Relaxed structures: CrAuSe4

In CrAuSe4, every Au atom was replaced by Cu or Ag. Each began in the structure of CrAuSe4, and the atoms and the lattice relaxed within its symmetry.

CrAuSe4 (P2/m), spin-polarized, relaxed in GAM (VASP):
{"group": "P2/m", "cell": {"a": 5.21, "b": 3.842, "c": 7.528, "beta": 91.13}, "sites": [["Au", "1a", 0, 0, 0], ["Cr", "1f", 0, 0.5, 0.5], ["Se", "2m", 0.3171, 0, 0.4027], ["Se", "2n", 0.1945, 0.5, 0.8265]]}

CrAuSe4 (P2/m), spin-polarized, relaxed in HSE06 (our DFT code):
{"group": "P2/m", "cell": {"a": 5.078, "b": 3.712, "c": 7.241, "beta": 91.3}, "sites": [["Au", "1a", 0, 0, 0], ["Cr", "1f", 0, 0.5, 0.5], ["Se", "2m", 0.3122, 0, 0.397], ["Se", "2n", 0.2038, 0.5, 0.8244]]}

CrCuSe4 (P2/m), spin-polarized, relaxed in PBEsol (our DFT code):
{"group": "P2/m", "cell": {"a": 4.995, "b": 3.603, "c": 6.536, "beta": 91.52}, "sites": [["Cr", "1f", 0, 0.5, 0.5], ["Cu", "1a", 0, 0, 0], ["Se", "2m", 0.3034, 0, 0.3798], ["Se", "2n", 0.2159, 0.5, 0.8389]]}

CrCuSe4 (P2/m), spin-polarized, relaxed in GAM (VASP):
{"group": "P2/m", "cell": {"a": 5.221, "b": 3.813, "c": 7.112, "beta": 90.23}, "sites": [["Cr", "1f", 0, 0.5, 0.5], ["Cu", "1a", 0, 0, 0], ["Se", "2m", 0.319, 0, 0.3969], ["Se", "2n", 0.1829, 0.5, 0.844]]}

CrCuSe4 (P2/m), spin-polarized, relaxed in HSE06 (our DFT code):
{"group": "P2/m", "cell": {"a": 5.11, "b": 3.633, "c": 6.884, "beta": 91.81}, "sites": [["Cr", "1f", 0, 0.5, 0.5], ["Cu", "1a", 0, 0, 0], ["Se", "2m", 0.3122, 0, 0.3908], ["Se", "2n", 0.1958, 0.5, 0.8415]]}

CrAgSe4 (P2/m), spin-polarized, relaxed in PBEsol (our DFT code):
{"group": "P2/m", "cell": {"a": 4.928, "b": 3.701, "c": 6.945, "beta": 92.55}, "sites": [["Ag", "1a", 0, 0, 0], ["Cr", "1f", 0, 0.5, 0.5], ["Se", "2m", 0.3, 0, 0.3888], ["Se", "2n", 0.2273, 0.5, 0.8176]]}

CrAgSe4 (P2/m), spin-polarized, relaxed in GAM (VASP):
{"group": "P2/m", "cell": {"a": 5.153, "b": 3.939, "c": 7.461, "beta": 92.05}, "sites": [["Ag", "1a", 0, 0, 0], ["Cr", "1f", 0, 0.5, 0.5], ["Se", "2m", 0.3114, 0, 0.4029], ["Se", "2n", 0.1995, 0.5, 0.8217]]}

CrAgSe4 (P2/m), spin-polarized, relaxed in HSE06 (our DFT code):
{"group": "P2/m", "cell": {"a": 5.058, "b": 3.746, "c": 7.184, "beta": 92.02}, "sites": [["Ag", "1a", 0, 0, 0], ["Cr", "1f", 0, 0.5, 0.5], ["Se", "2m", 0.3088, 0, 0.3966], ["Se", "2n", 0.2077, 0.5, 0.824]]}

CrCuSe4 (P2/m), held on the lattice of CrAuSe4, spin-polarized, relaxed in r2SCAN (our DFT code):
{"group": "P2/m", "cell": {"a": 5.087, "b": 3.715, "c": 7.2, "beta": 91.95}, "sites": [["Cr", "1f", 0, 0.5, 0.5], ["Cu", "1a", 0, 0, 0], ["Se", "2m", 0.309, 0, 0.3957], ["Se", "2n", 0.1827, 0.5, 0.8375]]}

CrCuSe4 (P2/m), held on the lattice of CrAuSe4, spin-polarized, relaxed in PBEsol (our DFT code):
{"group": "P2/m", "cell": {"a": 4.956, "b": 3.688, "c": 6.979, "beta": 91.47}, "sites": [["Cr", "1f", 0, 0.5, 0.5], ["Cu", "1a", 0, 0, 0], ["Se", "2m", 0.3049, 0, 0.3896], ["Se", "2n", 0.1927, 0.5, 0.8321]]}

CrCuSe4 (P2/m), held on the lattice of CrAuSe4, spin-polarized, relaxed in GAM (VASP):
{"group": "P2/m", "cell": {"a": 5.211, "b": 3.843, "c": 7.526, "beta": 91.14}, "sites": [["Cr", "1f", 0, 0.5, 0.5], ["Cu", "1a", 0, 0, 0], ["Se", "2m", 0.3175, 0, 0.4027], ["Se", "2n", 0.1693, 0.5, 0.8436]]}

CrCuSe4 (P2/m), held on the lattice of CrAuSe4, spin-polarized, relaxed in HSE06 (our DFT code):
{"group": "P2/m", "cell": {"a": 5.078, "b": 3.712, "c": 7.24, "beta": 91.33}, "sites": [["Cr", "1f", 0, 0.5, 0.5], ["Cu", "1a", 0, 0, 0], ["Se", "2m", 0.3123, 0, 0.3972], ["Se", "2n", 0.1784, 0.5, 0.837]]}
